Relaxed structures from a DFT study of these cases:
- tricarbonyl(trimethylenemethane)ruthenium adsorbed on a full inhibitor layer of acetylacetone (enol) (bound by Hacac → C5H7O2* + ½ H2; 2.7 per nm²) on bare Co(0001)
- the reaction Ru(tmm)(CO)3 → Ru(tmm)(CO)2* + CO* (Ru(tmm)(CO)3 = tricarbonyl(trimethylenemethane)ruthenium) at a full inhibitor layer of acetylacetone (enol) (bound by Hacac → C5H7O2* + ½ H2; 2.7 per nm²) on bare Co(0001)
- the reaction Ru(tmm)(CO)3 → C7H5O3Ru* + H* (by C-H scission; Ru(tmm)(CO)3 = tricarbonyl(trimethylenemethane)ruthenium) at a full inhibitor layer of acetylacetone (enol) (bound by Hacac → C5H7O2* + ½ H2; 2.7 per nm²) on bare Co(0001)
- the reaction [C5H7O2]* + Ru(tmm)(CO)3 → [C5H7O2]Ru(tmm)(CO)2* + CO (Ru(tmm)(CO)3 = tricarbonyl(trimethylenemethane)ruthenium) at a full inhibitor layer of acetylacetone (enol) (bound by Hacac → C5H7O2* + ½ H2; 2.7 per nm²) on bare Co(0001)
- tricarbonyl(trimethylenemethane)ruthenium adsorbed on a full inhibitor layer of acetylacetone (enol) (bound by Hacac → C5H7O2* + ½ H2; 2.7 per nm²), less one molecule per cell, on bare Co(0001)
- the reaction Ru(tmm)(CO)3 → Ru(tmm)(CO)2* + CO* (Ru(tmm)(CO)3 = tricarbonyl(trimethylenemethane)ruthenium) at a full inhibitor layer of acetylacetone (enol) (bound by Hacac → C5H7O2* + ½ H2; 2.7 per nm²), less one molecule per cell, on bare Co(0001)
- the reaction Ru(tmm)(CO)3 → C7H5O3Ru* + H* (by C-H scission; Ru(tmm)(CO)3 = tricarbonyl(trimethylenemethane)ruthenium) at a full inhibitor layer of acetylacetone (enol) (bound by Hacac → C5H7O2* + ½ H2; 2.7 per nm²), less one molecule per cell, on bare Co(0001)
- the reaction [C5H7O2]* + Ru(tmm)(CO)3 → [C5H7O2]Ru(tmm)(CO)2* + CO (Ru(tmm)(CO)3 = tricarbonyl(trimethylenemethane)ruthenium) at a full inhibitor layer of acetylacetone (enol) (bound by Hacac → C5H7O2* + ½ H2; 2.7 per nm²), less one molecule per cell, on bare Co(0001)

They can include metastable forms and reference structures, such as a clean host or a free molecule. Learned potentials proposed many of the starting structures, and made any amorphous part.

A slab (C15Co112H21O6, net moment 201 μB), relaxed in r2SCAN+rVV10 with the first 56 atoms held:
154
Lattice="13.0347 0 0 -6.5174 11.2884 0 0 0 25" pbc="T T F"
Co 3.724 0.537 6
Co 10.242 0.537 6
Co -0.466 1.344 6
Co 6.052 1.344 6
Co 1.862 2.15 6
Co 8.38 2.15 6
Co 4.19 2.957 6
Co 10.707 2.957 6
Co 0 3.763 6
Co 6.517 3.763 6
Co 2.328 4.569 6
Co 8.845 4.569 6
Co -1.862 5.375 6
Co 4.655 5.375 6
Co 0.465 6.182 6
Co 6.983 6.182 6
Co -3.724 6.988 6
Co 2.793 6.988 6
Co -1.397 7.794 6
Co 5.121 7.794 6
Co 0.931 8.601 6
Co 7.448 8.601 6
Co -3.259 9.407 6
Co 3.259 9.407 6
Co -0.931 10.213 6
Co 5.586 10.213 6
Co -5.121 11.02 6
Co 1.397 11.02 6
Co 5.121 0.269 8.001
Co 11.638 0.269 8.001
Co 0.931 1.075 8.001
Co 7.448 1.075 8.001
Co 3.259 1.881 8.001
Co 9.776 1.881 8.001
Co -0.931 2.688 8.001
Co 5.586 2.688 8.001
Co 1.397 3.494 8.001
Co 7.914 3.494 8.001
Co 3.724 4.3 8.001
Co 10.242 4.3 8.001
Co -0.465 5.107 8.001
Co 6.052 5.107 8.001
Co 1.862 5.913 8.001
Co 8.38 5.913 8.001
Co -2.328 6.719 8.001
Co 4.19 6.719 8.001
Co 0 7.526 8.001
Co 6.517 7.526 8.001
Co -4.19 8.332 8.001
Co 2.328 8.332 8.001
Co -1.862 9.138 8.001
Co 4.655 9.138 8.001
Co 0.466 9.945 8.001
Co 6.983 9.945 8.001
Co -3.724 10.751 8.001
Co 2.793 10.751 8.001
Co 1.872 2.16 10.034
Co 10.719 2.968 10.045
Co 0.008 3.765 10.044
Co 6.526 3.76 10.048
Co 8.862 4.573 10.04
Co -1.848 5.38 10.041
Co 4.665 5.392 10.036
Co 6.994 6.208 10.048
Co -3.712 6.992 10.042
Co -1.386 7.807 10.049
Co -3.24 9.414 10.045
Co -5.127 11.02 10.047
Co 10.263 0.533 10.059
Co 3.752 0.553 10.059
Co -0.466 1.344 10.06
Co 6.053 1.35 10.118
Co 8.386 2.146 10.055
Co 4.211 2.968 10.052
Co 2.331 4.582 10.055
Co 0.494 6.179 10.066
Co 2.812 6.979 10.096
Co 5.147 7.815 10.125
Co 0.924 8.633 10.056
Co 7.448 8.614 10.051
Co 3.289 9.411 10.063
Co -0.928 10.231 10.116
Co 5.607 10.214 10.144
Co 1.386 11.026 10.103
Co 6.08 5.103 11.931
Co -0.034 7.475 11.945
Co 2.296 8.324 11.933
Co -3.726 10.777 11.925
Co 0.953 1.102 11.952
Co 7.493 1.158 12.044
Co 3.233 1.913 11.954
Co 9.794 1.913 11.955
Co -0.912 2.699 11.968
Co 1.404 3.524 11.976
Co 7.95 3.54 11.958
Co 3.718 4.308 11.95
Co 10.261 4.298 11.985
Co -0.479 5.082 11.967
Co 8.411 5.905 11.959
Co -2.322 6.695 11.967
Co 4.213 6.658 12.039
Co -4.138 8.324 11.952
Co -1.896 9.083 12.046
Co 2.767 10.78 11.991
Co 5.073 0.297 12.12
Co 11.627 0.332 12.064
Co 5.577 2.772 12.068
Co 1.84 5.91 12.137
Co 6.623 7.503 12.092
Co 4.568 9.156 12.142
Co 0.504 9.916 12.11
Co 7.082 9.946 12.098
O 6.015 1.455 13.56
O 1.792 7.341 13.624
O 4.783 7.719 13.622
O -1.131 10.136 13.564
O 5.291 10.4 13.636
O 1.815 10.191 13.717
C 6.063 7.554 14.023
C 6.947 8.699 14.028
C 6.549 10.092 14.024
H 7.911 8.511 14.493
H 0.535 0.796 14.624
H 5.81 5.514 14.592
C 5.98 1.35 14.859
C 1.986 7.465 14.892
C 2.206 9.961 14.924
C -1.107 10.227 14.858
C 6.312 6.412 14.961
H -4.762 10.868 15.048
C -5.833 11.058 14.968
H 7.378 6.204 15.057
H 10.258 0.089 15.194
H 7.104 3.11 15.222
H -0.844 8.162 15.243
H 2.913 5.605 15.269
H -2.501 8.713 15.339
H 5.368 3.297 15.391
H 1.17 5.582 15.428
C 5.714 0.142 15.498
H 8.649 0.716 15.528
C 2.169 8.699 15.525
C 6.202 2.618 15.603
C 2.06 6.181 15.647
C -1.471 8.988 15.594
C 2.777 11.133 15.654
H 5.904 6.657 15.951
H -6.286 10.958 15.964
H 5.706 0.145 16.58
H 2.423 8.659 16.577
H 6.28 2.462 16.677
H 2.158 6.329 16.721
H -1.371 9.099 16.671
H 2.928 10.927 16.713
